Relaxed point defects in Ca5Ge3O11 (P-1)

Each is one defect in a periodic cell, named by the atoms that it adds and removes. Nearby atoms may have rearranged, and its site needn't be the most stable one. Unless it was free, the lattice is the bulk crystal's, which may come from another functional.

Rb in place of one Ca atom (Ca29Ge18O66Rb, charge -1), relaxed in r2SCAN:
114
Lattice="8.4676 6.8162 -0.0013 -5.9065 0.6743 10.9418 6.5049 -6.1429 10.9605" pbc="T T T"
O 5.223 4.258 0.183
O 7.312 5.693 1.303
O 4.78 1.61 2.193
Rb 0.361 0.485 2.727
Ca 7.582 3.948 2.762
Ge 4.163 3.053 2.939
O 5.393 4.127 3.606
O 7.296 5.885 4.21
O 7.651 2.217 4.344
O 2.548 0.056 4.394
O 0.871 2.505 4.603
O 3.678 2.601 4.695
Ge 2.258 1.593 5.197
Ca 2.222 -1.898 5.396
Ca 3.747 4.906 5.388
Ca 5.854 2.62 5.645
Ge 5.868 -0.857 5.876
Ge 7.351 5.927 5.929
O 4.46 -1.9 6.332
O 5.933 4.908 6.404
O 0.355 -1.583 6.646
O -1.247 0.67 6.746
O 5.697 0.671 6.75
O 9.011 1.49 6.827
O 2.168 1.434 6.931
O 11.115 3.37 7.317
O 4.138 3.363 7.38
Ge 3.881 -2.396 8.049
Ge 5.372 4.405 8.109
Ca 1.938 3.546 8.202
Ca 0.748 0.241 8.299
Ca 7.671 0.272 8.284
Ca 8.941 3.557 8.267
Ca -2.816 1.195 8.418
Ca 4.124 1.182 8.438
Ca 11.077 1.16 8.388
O -0.313 3.326 8.498
O 5.174 -3.412 8.613
O 6.682 3.374 8.632
O 3.224 -0.951 8.759
O 4.762 5.88 8.793
O 8.986 1.631 9.619
O 2.008 1.653 9.645
O 7.468 -1.538 9.734
O 2.016 5.227 9.722
O 0.535 -1.592 9.814
O -1.067 0.604 9.781
O 12.795 0.614 9.785
O 5.853 0.641 9.852
O 2.669 -3.697 10.48
O 4.184 3.135 10.527
Ge -0.747 -0.827 10.781
Ge 6.227 -0.832 10.784
Ca -0.494 2.652 10.83
Ca 4.989 -4.133 10.861
Ca 6.485 2.679 10.899
Ge 8.314 -4.608 11.025
Ca 9.494 -1.39 11.008
Ca 2.584 -1.344 11.038
Ca 4.072 5.503 11.019
Ge 9.818 2.134 11.124
Ge 2.825 2.189 11.143
O 4.858 -1.763 11.394
O 6.391 5.008 11.401
O -3.543 0.761 11.849
O 7.133 -3.636 11.9
O 3.193 0.731 12.099
O 10.162 0.667 12.069
O 1.56 2.943 12.132
O 8.57 2.903 12.132
O 0.053 -0.289 12.292
O 7.046 -0.321 12.295
O 4.204 -4.495 13.065
O 5.83 2.284 13.171
O 9.373 -2.095 13.297
O 2.387 -1.98 13.336
O 3.923 4.792 13.285
Ca 4.934 0.145 13.492
Ca -2.037 0.19 13.491
Ca 11.915 0.178 13.522
Ca 1.365 1.096 13.613
Ca 8.35 1.072 13.616
Ca 0.132 -2.208 13.664
Ca 7.143 -2.228 13.704
Ge 3.659 -3.06 13.855
Ge 5.193 3.75 13.861
O 4.937 -2.061 14.577
O -2.038 -2.022 14.591
O 0.051 -0.122 15.078
O 6.986 -0.111 15.069
O 3.399 0.674 15.18
O 10.298 0.671 15.162
O 8.708 2.931 15.279
O 3.106 -3.59 15.568
O 4.603 3.263 15.58
Ge 1.68 -4.607 16.022
Ge 3.2 2.208 16.028
Ca 3.26 -1.261 16.313
Ca 6.855 3.271 16.525
Ca 5.379 -3.529 16.579
Ge 6.918 -0.201 16.811
O 5.489 -1.202 17.271
O 1.408 -0.896 17.551
O 8.374 -0.89 17.553
O 6.744 1.345 17.658
O 1.6 -4.688 17.759
O 3.673 -2.769 18.206
Ge 4.893 -1.745 18.995
Ca 1.522 -2.581 19.178
Ca 8.715 0.93 19.219
O 4.238 -0.272 19.65
O 1.508 -4.516 20.527
O 3.727 -3.031 21.178
Ge 7.2 -0.21 21.651

Rb in place of one Ca atom (Ca29Ge18O66Rb, charge +1), loosely relaxed in r2SCAN:
114
Lattice="8.4676 6.8162 -0.0013 -5.9065 0.6743 10.9418 6.5049 -6.1429 10.9605" pbc="T T T"
Ge 1.668 1.381 0.326
O 3.122 2.539 0.53
O 5.612 4.288 0.794
O 7.524 6.063 1.306
Ca 7.458 3.959 2.606
Ca 0.339 0.353 2.767
Ge 4.259 2.91 2.938
O 5.196 4.226 3.59
O 7.446 5.937 4.117
O 2.354 0.017 4.281
O 0.655 2.216 4.273
O 7.57 2.299 4.257
O 3.46 2.65 4.574
Ge 2.088 1.566 5.086
Ca 2.291 -1.917 5.444
Ca 3.775 4.947 5.431
Ca 5.809 2.535 5.634
Ge 5.885 -0.933 5.849
Ge 7.419 5.867 5.856
O 4.551 -2.052 6.344
O 6.013 4.839 6.327
O 0.411 -1.586 6.617
O -1.235 0.616 6.66
O 5.639 0.594 6.71
O 2.005 1.556 6.823
O 8.846 1.616 6.781
O 4.179 3.305 7.303
O 11.131 3.311 7.305
Ge 5.421 4.331 8.047
Ge 3.947 -2.535 8.064
Ca 0.672 0.302 8.235
Ca -2.852 1.027 8.24
Ca 7.631 0.285 8.256
Ca 11.036 1.152 8.275
Ca 2.03 3.641 8.321
Ca 8.955 3.575 8.264
Ca 4.117 1.125 8.394
O 5.159 -3.668 8.635
O 6.709 3.306 8.604
O 3.342 -1.038 8.718
O 4.788 5.793 8.729
O -0.242 3.817 8.98
O 7.273 -1.622 9.637
O 1.992 1.628 9.594
O 9.073 1.592 9.623
O 0.471 -1.464 9.71
O 12.614 0.538 9.847
O -1.179 0.764 9.832
O 2.118 5.384 9.816
O 5.825 0.67 9.865
O 4.154 3.129 10.407
O 2.623 -3.577 10.456
Ge -0.776 -0.737 10.742
Rb 9.685 -1.014 10.761
Ge 6.183 -0.823 10.765
Ge 0.806 6.009 10.831
Ca 6.425 2.716 10.87
Ca 4.797 -4.142 10.996
Ca 2.552 -1.296 10.957
Ca -0.342 2.685 10.975
Ca 4.124 5.455 11.004
Ge 2.859 2.143 11.082
Ge 9.781 2.27 11.134
O 6.371 5.083 11.346
O 4.857 -1.775 11.46
O 3.208 0.693 12.024
O 8.434 3.024 12.01
O 6.852 -4.009 12.132
O 1.639 2.891 12.104
O -3.781 0.64 12.183
O 0.053 -0.267 12.25
O 7.012 -0.328 12.287
O 10.24 1.059 12.339
O 9.331 -2.902 12.795
O 2.323 -1.977 13.197
O 5.822 2.275 13.207
O 3.835 4.706 13.212
O -0.857 2.168 13.314
O 4.341 -4.386 13.361
Ca 4.851 0.174 13.417
Ca -1.993 0.12 13.542
Ca 6.949 -2.258 13.606
Ca 0.116 -2.201 13.643
Ca 11.951 0.296 13.567
Ca 1.38 1.064 13.617
Ca 8.24 1.182 13.559
Ge 3.577 -2.923 13.924
Ge 5.126 3.743 13.861
O -2.088 -2.025 14.559
O 4.847 -1.877 14.61
O 7.404 -0.383 15.079
O 0.003 -0.164 15.053
O 3.36 0.763 15.161
O 8.657 2.868 15.227
O 10.515 0.735 15.315
O 2.964 -3.343 15.643
O 4.55 3.312 15.583
Ge 1.653 -4.534 16.04
Ge 3.105 2.309 15.988
Ca 5.231 -3.658 16.372
Ca 3.449 -1.027 16.512
Ca 6.81 3.198 16.465
Ge 7.111 -0.319 16.799
O 5.831 -1.541 17.199
O 1.459 -0.892 17.507
O 6.687 1.232 17.544
O 8.533 -0.796 17.735
O 1.529 -4.605 17.786
O 3.864 -2.93 18.351
Ge 5.044 -1.718 18.873
O 4.122 -0.218 18.91
Ca 1.508 -2.577 19.08
Ca 8.629 1.061 19.264
O 1.912 -4.386 20.539

Rb in place of one Ca atom (Ca29Ge18O66Rb, charge +3), loosely relaxed in r2SCAN:
114
Lattice="8.4676 6.8162 -0.0013 -5.9065 0.6743 10.9418 6.5049 -6.1429 10.9605" pbc="T T T"
Ge 2.048 1.465 0.564
O 7.258 5.722 1.416
O 3.64 2.03 1.456
Ca 0.237 0.354 2.711
Ca 7.614 3.843 2.785
Ge 3.789 3.138 2.88
O 5.346 3.827 3.283
O 7.405 5.923 4.112
O 2.158 -0.113 4.251
O 7.64 2.15 4.339
O 0.696 2.229 4.318
O 3.602 2.254 4.477
Ge 2.078 1.44 5.085
Ca 3.566 4.797 5.294
Ca 2.193 -2 5.458
Ca 5.759 2.5 5.484
Ge 5.86 -0.877 5.864
Ge 7.379 5.898 5.856
O 5.928 4.876 6.219
O 4.467 -1.924 6.342
O 0.324 -1.626 6.646
O 5.707 0.648 6.741
O -1.201 0.651 6.66
O 2.05 1.484 6.834
O 8.974 1.578 6.876
O 4.149 3.33 7.218
O 11.095 3.406 7.362
Ge 5.371 4.412 7.935
Ge 3.925 -2.416 8.061
Ca -2.806 1.073 8.245
Ca 0.788 0.142 8.263
Ca 7.681 0.274 8.292
Ca 2.123 3.546 8.29
Ca 8.883 3.543 8.282
O 9.976 -0.706 8.442
Ca 4.189 1.166 8.392
Ca 11.1 1.317 8.462
O 5.143 -3.567 8.588
O 6.638 3.475 8.659
O -0.24 4.137 8.736
O 4.679 5.849 8.656
O 3.293 -0.951 8.777
O 7.159 -1.588 9.616
O -1.141 0.574 9.738
O 1.765 1.696 9.716
O 8.976 1.661 9.7
O 12.92 0.668 9.799
O 2.195 5.319 9.768
O 0.559 -1.583 9.889
O 5.81 0.713 9.862
O -0.951 3.972 9.978
O 4.076 3.044 10.341
O 2.703 -3.707 10.519
Ge -0.755 -0.824 10.785
Ge 6.127 -0.772 10.775
Ca 4.958 -4.039 10.931
Ca 6.529 2.649 10.897
Ca 2.634 -1.413 11.015
Ca 4.22 5.312 10.978
Rb 9.352 -1.358 11.078
Ge 2.832 2.083 11.135
O -0.339 4.733 11.077
Ca -0.197 2.107 11.152
Ge 9.826 2.17 11.192
O 4.864 -1.802 11.486
O 6.45 5.01 11.509
O 3.238 0.609 12.018
O -3.9 0.5 12.112
O 7.137 -3.913 12.215
O 10.341 0.844 12.24
O 8.54 2.895 12.18
O 6.971 -0.274 12.278
O -0.099 -0.001 12.277
O 1.641 2.773 12.281
O 5.73 2.3 13.082
O 4.396 -4.497 13.203
O 3.916 4.774 13.267
O 2.334 -1.993 13.365
Ca 4.976 0.2 13.513
Ca -2.174 -0.028 13.576
Ca 8.429 0.982 13.641
Ca 0.074 -2.264 13.679
Ca 6.961 -2.177 13.692
Ca 11.91 0.228 13.697
Ca 1.601 0.876 13.724
Ge 3.634 -3.069 13.852
Ge 5.143 3.706 13.89
O 9.16 -1.698 13.968
O -2.063 -2.088 14.625
O 4.85 -2.011 14.59
O -0.048 -0.076 15.054
O 6.93 -0.026 15.054
O 3.427 0.681 15.225
O 10.331 0.648 15.341
O 8.706 2.913 15.332
O 3.087 -3.611 15.577
O 4.589 3.234 15.607
Ge 1.666 -4.597 16.101
Ge 3.181 2.21 16.091
Ca 3.188 -1.287 16.178
Ca 5.313 -3.59 16.434
Ca 6.846 3.246 16.553
Ge 6.913 -0.166 16.774
O 5.527 -1.272 17.128
O 1.421 -0.931 17.473
O 8.302 -0.947 17.575
O 6.732 1.31 17.721
O 1.609 -4.625 17.861
O 3.798 -2.806 18.268
Ge 4.764 -1.442 18.744
Ca 1.504 -2.552 19.137
Ca 8.686 0.866 19.075
O 2.671 -3.789 20.751
Ge 7.435 -0.074 21.664

Rb in place of one Ca atom (Ca29Ge18O66Rb, atomic moments summing to 0.9 μB), loosely relaxed in r2SCAN:
114
Lattice="8.4676 6.8162 -0.0013 -5.9065 0.6743 10.9418 6.5049 -6.1429 10.9605" pbc="T T T"
Ge 1.793 1.442 0.176
O 5.405 4.257 0.341
O 7.273 6.023 1.418
O 4.598 1.788 2.303
Ca 7.388 3.877 2.589
Ca 0.472 0.217 2.652
Ge 3.924 3.272 2.921
O 5.234 4.258 3.603
O 2.358 0.075 4.145
O 7.521 5.97 4.121
O 7.555 2.189 4.217
O 0.593 2.204 4.298
O 3.349 2.792 4.641
Ge 2.069 1.574 5.042
Ca 5.641 2.414 5.355
Ca 2.423 -1.666 5.605
Ca 3.932 5.018 5.574
Ge 5.98 -0.994 5.864
Ge 7.51 5.842 5.858
O 4.686 -2.176 6.32
O 6.221 4.663 6.28
O -1.313 0.579 6.639
O 5.636 0.551 6.648
O 0.486 -1.539 6.702
O 2.131 1.149 6.73
O 8.929 1.58 6.832
O 4.461 3.117 7.215
O 11.243 3.213 7.33
Ge 4.093 -2.65 8.037
Ge 5.643 4.169 7.991
Ca 0.555 0.449 8.297
Ca 7.493 0.48 8.28
Ca -2.87 1.04 8.281
Ca 4.033 1.034 8.28
Ca 10.953 1.019 8.263
Rb 2.098 3.628 8.323
Ca 9.107 3.605 8.336
O 4.934 5.645 8.6
O 5.346 -3.651 8.714
O 3.462 -1.167 8.667
O -0.397 2.941 8.715
O 6.893 3.245 8.774
O 9.112 1.484 9.625
O 0.55 -1.476 9.786
O 7.492 -1.427 9.785
O -1.272 0.586 9.85
O 5.73 0.675 9.83
O 12.621 0.734 9.848
O 2.186 1.164 9.756
O 2.13 5.719 9.878
O 2.61 -3.615 10.531
O 4.119 3.144 10.526
Ge -0.745 -0.812 10.792
Ge 6.188 -0.748 10.787
Ge 13.091 -0.668 10.837
Ca 9.6 -1.279 10.917
Ca 2.647 -1.184 10.883
Ca 4.252 5.488 10.872
Ca 4.882 -4.115 11.021
Ca -0.581 2.574 11
Ca 6.41 2.627 11.022
Ge 2.88 2.048 11.138
Ge 9.836 2.093 11.142
O 4.923 -1.817 11.399
O 6.48 4.951 11.482
O -3.67 0.668 12.03
O 6.986 -4.033 12.128
O 10.312 0.675 12.104
O 1.547 2.777 12.067
O 8.526 2.759 12.132
O 3.367 0.714 12.205
O 0.004 -0.167 12.285
O 6.937 -0.16 12.299
O 3.723 4.938 13.141
O 2.214 -1.868 13.166
O 9.171 -1.885 13.198
O 4.164 -4.315 13.253
O 5.702 2.508 13.3
Ca -1.964 0.274 13.52
Ca -0.034 -2.265 13.556
Ca 6.931 -2.255 13.588
Ca 1.545 0.889 13.641
Ca 8.5 0.894 13.644
Ca 5.044 0.339 13.658
Ca 11.959 0.355 13.692
Ge 3.479 -2.834 13.861
Ge 4.986 3.993 13.874
O 4.783 -1.87 14.592
O -2.182 -1.845 14.59
O 6.994 -0.173 15.049
O 0.097 -0.206 15.066
O 8.575 2.864 15.202
O 3.463 0.788 15.295
O 10.397 0.781 15.287
O 2.888 -3.316 15.569
O 4.383 3.554 15.594
Ge 1.576 -4.471 16.042
Ge 3.102 2.357 16.032
Ca 6.644 3.168 16.306
Ca 5.169 -3.68 16.351
Ca 3.458 -1.114 16.51
Ge 7.01 -0.24 16.793
O 5.808 -1.509 17.315
O 8.572 -0.523 17.528
O 1.548 -0.834 17.631
O 6.549 1.295 17.552
O 1.552 -4.516 17.779
O 3.758 -2.87 18.199
Ge 5.085 -1.992 18.989
Ca 8.529 1.278 19.168
Ca 1.666 -2.505 19.251
O 4.467 -0.485 19.611
O 1.717 -4.572 20.516
O 3.661 -2.934 21.523

Rb in place of one Ca atom (Ca29Ge18O66Rb, charge +2, atomic moments summing to 0.9 μB), loosely relaxed in r2SCAN:
114
Lattice="8.4676 6.8162 -0.0013 -5.9065 0.6743 10.9418 6.5049 -6.1429 10.9605" pbc="T T T"
O 5.987 4.692 0.967
O 4.764 1.741 2.261
Rb 0.254 0.232 2.445
Ca 7.397 3.671 2.575
Ge 4.084 3.166 2.983
O 5.348 4.191 3.695
O 7.583 2.101 4.252
O 7.771 5.384 4.257
O 6.807 6.511 4.266
O 2.464 0.067 4.354
O 0.712 2.349 4.393
O 3.521 2.688 4.682
Ge 2.13 1.61 5.123
Ca 2.217 -1.897 5.355
Ca 3.798 4.985 5.439
Ca 5.791 2.556 5.544
Ge 5.904 -0.917 5.813
Ge 7.418 5.911 6.037
O 4.508 -1.979 6.259
O 6.025 4.86 6.364
O 0.438 -1.554 6.719
O 5.703 0.61 6.679
O -1.145 0.675 6.793
O 9.002 1.495 6.778
O 2.027 1.577 6.869
O 11.117 3.343 7.238
O 4.187 3.326 7.321
Ge 3.913 -2.457 7.96
Ge 5.439 4.33 8.063
Ca 7.655 0.273 8.216
Ca 2.084 3.591 8.236
Ca 0.845 0.189 8.285
Ca -2.818 1.087 8.335
Ca 4.129 1.12 8.319
Ca 11.039 1.228 8.349
Ca 8.963 3.55 8.251
O 5.167 -3.518 8.56
O 6.726 3.31 8.612
O 3.264 -1.008 8.683
O 9.992 -0.836 8.714
O 4.818 5.822 8.697
O -0.178 4.283 9.202
O 2.06 1.65 9.547
O 8.874 1.638 9.597
O 7.36 -1.606 9.691
O 12.753 0.502 9.738
O -1.05 0.638 9.739
O 0.564 -1.584 9.805
O 5.797 0.598 9.796
O 2.235 5.338 9.815
O 2.631 -3.773 10.359
O 4.217 3.094 10.458
Ge 6.141 -0.857 10.744
Ge -0.721 -0.809 10.74
Ca 4.93 -4.126 10.804
Ca 6.518 2.617 10.856
Ca 4.266 5.452 10.925
Ge 8.439 -4.549 10.995
Ca 2.604 -1.416 10.966
Ca 9.241 -1.285 11.023
Ca -0.497 2.485 11.001
Ge 2.897 2.087 11.064
Ge 9.75 2.138 11.067
O 6.451 4.967 11.313
O 4.847 -1.862 11.379
O -3.446 0.795 11.819
O 7.163 -3.697 11.891
O 3.302 0.625 11.985
O 10.047 0.649 11.981
O 1.567 2.704 12.056
O 8.556 2.916 12.115
O 7.035 -0.35 12.218
O -0.001 -0.199 12.254
O 4.105 -4.515 12.985
O 3.757 4.702 13.092
O 5.808 2.307 13.151
O 2.341 -1.971 13.279
O 9.365 -1.934 13.276
Ca 11.649 0.166 13.427
Ca 4.973 0.154 13.491
Ca 0.055 -2.202 13.615
Ca -1.969 0.286 13.583
Ca 1.523 0.89 13.597
Ca 8.278 1.093 13.606
Ca 7.112 -2.238 13.693
Ge 3.607 -3.059 13.8
Ge 5.081 3.776 13.765
O 4.896 -2.074 14.535
O -2.17 -1.959 14.476
O 0.04 -0.164 15.016
O 6.954 -0.152 15.088
O 10.186 0.704 15.126
O 3.443 0.661 15.158
O 8.648 2.971 15.263
O 3.072 -3.566 15.536
O 4.497 3.317 15.489
Ge 1.628 -4.567 15.974
Ge 3.158 2.207 15.979
Ca 3.352 -1.243 16.295
Ca 6.736 3.22 16.411
Ca 5.311 -3.621 16.463
Ge 6.954 -0.209 16.835
O 5.596 -1.303 17.379
O 1.473 -0.922 17.476
O 8.414 -0.85 17.61
O 1.663 -4.667 17.718
O 6.729 1.338 17.653
O 3.892 -2.863 18.409
Ca 1.509 -2.591 19.069
Ge 4.892 -1.585 19.088
Ca 8.755 1.029 19.19
O 1.687 -4.453 20.474
Ge 7.081 -0.475 21.238
O 3.874 -2.848 21.403

Pb in place of one Ge atom (Ca30Ge17O66Pb), loosely relaxed in r2SCAN:
114
Lattice="8.4676 6.8162 -0.0013 -5.9065 0.6743 10.9418 6.5049 -6.1429 10.9605" pbc="T T T"
O 3.239 2.585 0.174
Ge 1.82 1.509 0.266
O 5.312 4.335 0.463
O 7.479 5.837 1.364
Pb 4.08 3.096 2.405
Ca 0.334 0.402 2.697
Ca 7.598 3.947 2.774
O 5.43 4.173 3.606
O 7.474 6.039 4.133
O 2.296 -0.018 4.217
O 0.677 2.245 4.329
O 7.64 2.235 4.347
O 3.513 2.539 4.564
Ge 2.137 1.533 5.065
Ca 3.655 4.827 5.188
Ca 2.215 -1.92 5.386
Ca 5.697 2.583 5.444
Ge 5.872 -0.877 5.86
Ge 7.367 5.924 5.864
O 4.467 -1.919 6.337
O 5.93 4.917 6.288
O 0.341 -1.608 6.605
O -1.247 0.651 6.717
O 5.677 0.673 6.683
O 2.036 1.446 6.814
O 9.035 1.446 6.831
O 4.133 3.338 7.256
O 11.108 3.366 7.322
Ge 5.355 4.394 7.987
Ge 3.867 -2.397 8.056
Ca 8.897 3.523 8.206
Ca 1.992 3.568 8.202
Ca 0.725 0.224 8.258
Ca 7.644 0.282 8.26
Ca -2.846 1.093 8.312
Ca 4.116 1.181 8.362
Ca 11.12 1.214 8.45
O -0.261 3.405 8.588
O 6.651 3.407 8.611
O 5.151 -3.417 8.654
O 3.213 -0.935 8.739
O 4.69 5.833 8.722
O 8.972 1.6 9.638
O 1.936 1.663 9.636
O 0.492 -1.603 9.73
O 7.496 -1.571 9.791
O -1.135 0.622 9.813
O 5.837 0.616 9.768
O 2.015 5.232 9.791
O 12.857 0.64 9.864
O 2.65 -3.675 10.447
O 4.174 3.095 10.403
Ge -0.739 -0.845 10.757
Ge 6.204 -0.812 10.761
Ca -0.303 2.604 10.775
Ca 4.932 -4.095 10.931
Ca 6.465 2.662 10.875
Ca 2.536 -1.338 11.03
Ca 9.5 -1.157 10.994
Ca 4.098 5.433 11.02
Ge 2.853 2.159 11.105
Ge 9.791 2.19 11.124
O 4.867 -1.774 11.395
O 6.381 5.038 11.415
O -3.779 0.686 12.101
O 3.19 0.701 12.053
O 10.273 0.768 12.067
O 8.512 2.872 12.139
O 1.65 2.986 12.11
O 7.008 -3.904 12.161
O 0.163 -0.405 12.235
O 6.985 -0.236 12.263
O -0.858 2.016 13.086
O 5.71 2.31 13.088
O 4.364 -4.512 13.211
O 2.38 -2.121 13.266
O 3.926 4.845 13.317
O 9.228 -1.555 13.455
Ca -2.042 0.069 13.479
Ca 4.915 0.197 13.49
Ca 11.942 0.202 13.572
Ca 8.452 0.946 13.629
Ca 1.329 1.098 13.587
Ca 0.148 -2.262 13.68
Ca 7.039 -2.188 13.677
Ge 3.678 -3.077 13.907
Ge 5.161 3.749 13.87
O -2.032 -2.07 14.602
O 4.89 -1.989 14.614
O 0.065 -0.193 15.063
O 6.951 -0.054 15.094
O 3.359 0.675 15.168
O 10.371 0.708 15.208
O 8.712 2.908 15.325
O 3.109 -3.548 15.635
O 4.588 3.245 15.584
Ge 3.173 2.203 16.031
Ge 1.691 -4.592 16.072
Ca 3.277 -1.222 16.337
Ca 6.835 3.25 16.526
Ca 5.365 -3.55 16.557
Ge 6.932 -0.166 16.833
O 5.513 -1.213 17.276
O 8.384 -0.89 17.546
O 1.419 -0.874 17.57
O 6.772 1.347 17.732
O 1.617 -4.659 17.815
O 3.701 -2.764 18.352
Ge 4.965 -1.696 18.99
Ca 1.477 -2.559 19.154
Ca 8.769 0.916 19.257
O 4.345 -0.249 19.721
O 1.79 -4.385 20.56
Ge 7.275 -0.151 21.765

Pb in place of one Ge atom (Ca30Ge17O66Pb, charge +2), loosely relaxed in r2SCAN:
114
Lattice="8.4676 6.8162 -0.0013 -5.9065 0.6743 10.9418 6.5049 -6.1429 10.9605" pbc="T T T"
O 5.314 4.388 0.404
O 7.498 5.837 1.364
O 4.089 1.644 1.752
Ca 7.608 3.922 2.743
Ca 0.119 0.465 2.783
Ge 4 3.079 2.765
O 5.315 4.013 3.454
O 2.242 0.018 4.067
O 7.381 5.963 4.174
O 7.644 2.238 4.341
O 0.623 2.25 4.421
O 3.459 2.602 4.483
Ge 2.101 1.505 5.03
Ca 2.242 -1.86 5.416
Ca 3.73 4.878 5.444
Ca 5.736 2.509 5.497
Ge 5.871 -0.827 5.906
Ge 7.37 5.892 5.921
O 5.991 4.782 6.294
O 4.471 -1.877 6.353
O 0.37 -1.614 6.634
O -1.294 0.584 6.809
O 5.748 0.689 6.793
O 2.149 1.333 6.763
O 9.029 1.529 6.855
O 4.168 3.275 7.285
O 11.14 3.383 7.346
Ge 5.404 4.33 8.013
Ge 3.898 -2.379 8.077
Ca 1.979 3.512 8.177
Ca 0.764 0.207 8.298
Ca 7.775 0.224 8.258
Ca 8.938 3.541 8.274
Ca 11.129 1.197 8.374
O -0.256 3.341 8.441
Ca -2.826 1.11 8.544
Ca 4.204 1.147 8.465
O 5.203 -3.373 8.671
O 6.685 3.375 8.703
O 4.699 5.784 8.657
O 3.234 -0.932 8.779
O 1.977 1.668 9.64
O 9.078 1.518 9.717
O 6.02 0.466 9.785
O 12.809 0.617 9.838
O 2.009 5.171 9.794
O 0.53 -1.608 9.853
O -1.015 0.656 9.858
O 7.622 -1.867 10.098
O 2.703 -3.663 10.5
O 4.204 3.037 10.483
O -4.083 0.949 10.649
Ca -0.296 2.711 10.729
Ge -0.686 -0.782 10.84
Ca 4.979 -4.154 10.917
Ge 6.29 -0.905 10.876
Ca 9.737 -0.857 10.898
Ca 6.478 2.632 10.92
Ca 4.079 5.368 10.921
Ca 2.63 -1.364 11.049
Ge 2.833 2.13 11.138
Ge 9.823 2.258 11.18
Pb 8.575 -3.749 11.308
O 4.909 -1.823 11.452
O 6.353 5.224 11.517
O 3.264 0.685 12.073
O 8.496 2.984 12.101
O 10.225 0.885 12.246
O 1.59 2.867 12.187
O 6.924 -3.902 12.387
O 0.13 -0.267 12.357
O 7.014 -0.243 12.366
O 9.235 -2.107 12.951
O 4.389 -4.538 13.236
O 5.829 2.337 13.189
O 3.948 4.851 13.242
O 2.396 -2.105 13.3
Ca 4.958 0.209 13.549
Ca -1.932 0.095 13.551
Ca 11.917 0.187 13.591
Ca 0.173 -2.228 13.697
Ca 1.554 0.992 13.671
Ca 8.311 1.156 13.676
Ge 3.694 -3.092 13.927
Ca 7.039 -2.115 13.876
Ge 5.195 3.803 13.877
O -2.016 -2 14.626
O 4.878 -1.984 14.64
O 7.009 -0.102 15.136
O -0.046 0.056 15.105
O 10.323 0.635 15.244
O 3.402 0.717 15.218
O 8.722 2.92 15.294
O 3.113 -3.613 15.621
O 4.582 3.328 15.587
Ge 1.681 -4.621 16.065
Ge 3.195 2.263 16.056
Ca 3.344 -1.233 16.375
Ca 6.856 3.265 16.544
Ca 5.331 -3.567 16.722
Ge 6.882 -0.224 16.881
O 5.478 -1.225 17.335
O 1.415 -0.892 17.548
O 8.365 -0.93 17.574
O 6.78 1.342 17.7
O 1.524 -4.662 17.805
O 3.644 -2.799 18.206
Ca 1.494 -2.628 19.072
Ge 4.814 -1.82 19.126
Ca 8.7 0.846 19.2
O 4.212 -0.228 19.577
O 1.462 -4.515 20.647
O 4.06 -2.811 20.823
Ge 7.301 -0.141 21.749
